Relaxed point defects in TaTi3C4 (I4/mmm)

Each is one defect in a periodic cell, named by the atoms that it adds and removes. Nearby atoms may have rearranged, and its site needn't be the most stable one. Unless it was free, the lattice is the bulk crystal's, which may come from another functional.

Cu in place of one Ti atom (C40CuTa10Ti29, net moment 1 μB), relaxed in r2SCAN:
80
Lattice="4.367 0 8.7254 -8.734 4.367 0 -4.367 -8.734 0" pbc="T T T"
Ta -4.365 -8.716 0.016
C -8.736 -6.547 0.004
Ti -6.529 -6.548 0.017
C -10.921 -4.358 0.006
Ta -8.731 -4.364 0.009
C -6.54 -4.373 0.007
Ta -4.363 -4.381 0.015
C -2.185 -4.374 0.004
Ti -10.93 -2.183 0.005
C -8.725 -2.183 0
Ti -6.538 -2.183 0
C -4.362 -2.18 0.001
Ti -2.18 -2.182 0.005
Ta -8.733 -0.005 0
C -6.547 0.002 0
Ta -4.362 0.007 0.006
C -2.175 0.011 0.008
C -8.733 2.183 0
Ti -6.559 2.188 0.006
C -6.599 -6.549 2.177
Cu -4.365 -6.549 2.183
C -8.731 -4.365 2.191
Ti -6.521 -4.386 2.183
Ti -2.201 -4.391 2.18
Ti -10.941 -4.346 2.182
C -4.363 -4.314 2.188
C -10.863 -2.182 2.174
Ti -8.716 -2.193 2.173
C -6.548 -2.178 2.174
Ti -4.351 -2.167 2.185
C -2.18 -2.182 2.175
Ti -0.01 -2.197 2.185
C -8.727 0.003 2.189
Ti -6.548 0.002 2.183
C -4.367 0.001 2.192
Ti -2.16 0.028 2.184
C 0.003 -0.049 2.189
C -6.547 2.182 2.176
Ti -4.378 2.196 2.186
Ta -2.201 -6.55 4.341
C -2.191 -8.728 4.358
Ta -6.53 -6.547 4.351
C -4.365 -6.548 4.42
Ti -8.731 -4.367 4.355
C -6.538 -4.37 4.358
Ti -4.362 -4.379 4.356
C -2.188 -4.371 4.357
C -8.728 -2.184 4.361
Ta -6.538 -2.184 4.358
C -4.361 -2.177 4.364
Ta -2.18 -2.182 4.362
C 0.001 -2.186 4.365
Ti -8.733 -0.004 4.359
C -6.547 0.002 4.365
Ti -4.361 0.01 4.367
C -2.172 0.008 4.361
Ti 0.002 0.015 4.357
Ta -6.555 2.187 4.366
C -4.367 2.187 4.365
C -8.732 -4.367 6.531
Ti -6.548 -4.365 6.545
C -4.363 -4.364 6.542
Ti -2.179 -4.372 6.545
C 0.002 -4.366 6.532
Ti -8.735 -2.184 6.519
C -6.544 -2.183 6.548
Ti -4.362 -2.185 6.545
Ti 0.003 -2.184 6.548
Ti -6.551 -0.002 6.544
C -4.363 0.002 6.535
Ti -2.177 0.006 6.547
C 0.004 0.002 6.542
Ti 2.187 0.008 6.545
Ti -4.364 2.19 6.546
Ti -4.362 -6.547 6.567
C -2.18 -6.549 6.551
C -2.178 -2.184 6.554
C 2.185 -2.18 6.556
C -2.184 2.187 6.558
C 0.005 -6.549 8.671

Cu in place of one Ta atom (C40CuTa9Ti30, net moment 1.6 μB), relaxed in r2SCAN:
80
Lattice="4.367 0 8.7254 -8.734 4.367 0 -4.367 -8.734 0" pbc="T T T"
Ti -6.511 -6.576 0.001
C -8.731 -6.549 0.001
C -4.364 -6.526 0.001
Cu -13.093 -4.363 0.002
C -10.889 -4.365 0
C -6.548 -4.364 0.001
Ta -4.349 -4.351 0.001
Ti -10.941 -2.218 0
C -8.73 -2.181 0
Ti -6.547 -2.182 0.001
C -4.365 -2.183 0.002
Ti -2.153 -2.144 0.002
C -10.914 0.002 0.001
Ta -8.746 -0.013 0.001
C -6.547 0.001 0.001
Ta -4.38 0.015 0.008
C -2.205 0.002 0.003
C -8.73 2.163 0.001
Ti -6.585 2.212 0.001
C -6.534 -6.559 2.167
Ti -4.362 -6.576 2.16
Ti -10.945 -4.366 2.153
C -8.725 -4.369 2.19
Ti -6.533 -4.368 2.177
C -4.36 -4.361 2.189
Ti -2.18 -4.366 2.177
C -10.924 -2.194 2.167
Ti -8.734 -2.192 2.178
C -6.547 -2.182 2.176
Ti -4.361 -2.17 2.183
C -2.171 -2.169 2.168
Ti 0.002 -2.154 2.159
C -8.733 -0.003 2.189
Ti -6.561 0.004 2.184
C -4.37 0.004 2.19
Ti -2.152 0.004 2.161
C 0.002 0.003 2.222
C -6.561 2.195 2.167
Ti -4.364 2.184 2.173
Ti -8.733 -4.369 4.349
Ta -2.179 -6.557 4.364
Ta -6.548 -6.549 4.364
C -4.363 -6.549 4.37
C -10.914 -4.365 4.364
C -6.545 -4.367 4.36
Ti -4.361 -4.37 4.363
C -2.178 -4.367 4.362
C -8.732 -2.185 4.359
Ta -6.551 -2.187 4.366
C -4.364 -2.182 4.364
Ta -2.177 -2.177 4.361
C 0.004 -2.179 4.368
Ti -8.731 0.002 4.364
C -6.55 0.003 4.366
Ti -4.367 0.006 4.364
C -2.183 0.003 4.368
Ti 0.006 0.005 4.379
Ta -6.549 2.193 4.364
C -4.365 2.185 4.357
C -8.729 -4.366 6.506
C -4.357 -4.368 6.538
Ti -2.167 -4.368 6.544
C 0.005 -4.361 6.538
Ti -4.366 -2.193 6.544
C -4.367 -0.003 6.538
C -0.002 0.005 6.537
C -2.166 -6.559 6.561
Ti -4.363 -6.548 6.555
Ti -6.576 -4.368 6.566
Ti -8.73 -2.209 6.568
C -6.558 -2.195 6.559
C -2.18 -2.182 6.552
Ti 0.006 -2.171 6.55
C 2.196 -2.169 6.561
Ti -6.548 0.002 6.55
Ti -2.195 0.005 6.55
Ti 2.217 0.003 6.576
Ti -4.366 2.212 6.568
C -2.194 2.195 6.56
Ta -4.35 -4.378 8.72

Cu in place of one C atom (C39CuTa10Ti30), relaxed in r2SCAN:
80
Lattice="4.367 0 8.7254 -8.734 4.367 0 -4.367 -8.734 0" pbc="T T T"
Ti -6.544 -6.557 0.005
Ti -10.926 -2.189 0.001
Ti -2.17 -2.179 0.005
C -2.181 -0.001 0.002
Ti -6.559 2.195 0.004
C -6.549 -6.549 2.171
Ti -4.374 -6.356 2.174
Ti -10.725 -4.36 2.176
C -8.714 -4.367 2.186
Ti -2.183 -4.367 2.178
Ti -6.561 -4.348 2.181
C -4.365 -4.347 2.187
C -10.916 -2.183 2.17
Ti -8.717 -2.173 2.18
C -6.551 -2.184 2.171
Ti -4.384 -2.196 2.176
C -2.184 -2.185 2.171
C -8.737 -0.02 2.186
Ti -6.541 -0.019 2.176
C -4.386 0.001 2.194
Ti -2.374 -0.007 2.177
Ti -8.727 1.99 2.177
C -6.553 2.183 2.171
Ti -4.367 2.184 2.179
Cu 0.001 0.001 2.276
Ta -2.197 -6.558 4.353
C -4.368 -6.549 4.366
Ti -8.716 -4.364 4.376
C -6.551 -4.364 4.363
C -2.184 -4.367 4.366
Ti 0.001 -4.382 4.387
Ti -4.369 -4.35 4.384
C -8.732 -2.181 4.363
Ta -6.549 -2.181 4.366
C -4.369 -2.184 4.367
Ta -2.173 -2.176 4.354
C 0 -2.186 4.367
C -6.549 -0.003 4.365
Ti -4.382 -0.003 4.384
C -2.183 -0.002 4.365
C 2.182 0.001 4.362
Ta -6.558 2.192 4.353
C -4.367 2.183 4.365
Ta -2.174 2.172 4.354
Ti -0.004 -0.003 4.594
Ti -0.003 -6.52 6.528
C -8.734 -4.367 6.511
Ti -6.527 -4.366 6.528
C -4.366 -4.366 6.528
Ti -2.19 -4.367 6.538
C 0 -4.368 6.528
C -6.546 -2.179 6.547
Ti -4.366 -2.183 6.54
Ti -6.544 0.001 6.541
C -4.369 -0.001 6.529
Ti -4.365 2.159 6.525
Ti -4.369 -6.528 6.563
C -2.184 -6.542 6.551
C -2.188 -2.188 6.553
Ti 0.002 -2.212 6.562
Ti -2.204 -0.001 6.563
C 0 0.001 6.568
Ti 2.181 0 6.55
C -6.55 2.175 6.551
C -2.183 2.184 6.551
Ta -8.73 -4.364 8.556
C -4.367 -6.549 8.72
C 0 -6.549 8.72
C -6.55 -4.365 8.722
Ta -4.352 -4.363 8.7
C -2.182 -4.362 8.716
Ta -0.002 -4.352 8.697
C -4.364 -2.185 8.716
Ti -2.187 -2.187 8.717
C -0.004 -2.184 8.722
C -6.551 -0.001 8.715
Ta -4.365 -0.018 8.7
C -2.186 -0.005 8.722
Ta -0.018 -0.004 8.718
C -4.366 2.182 8.72
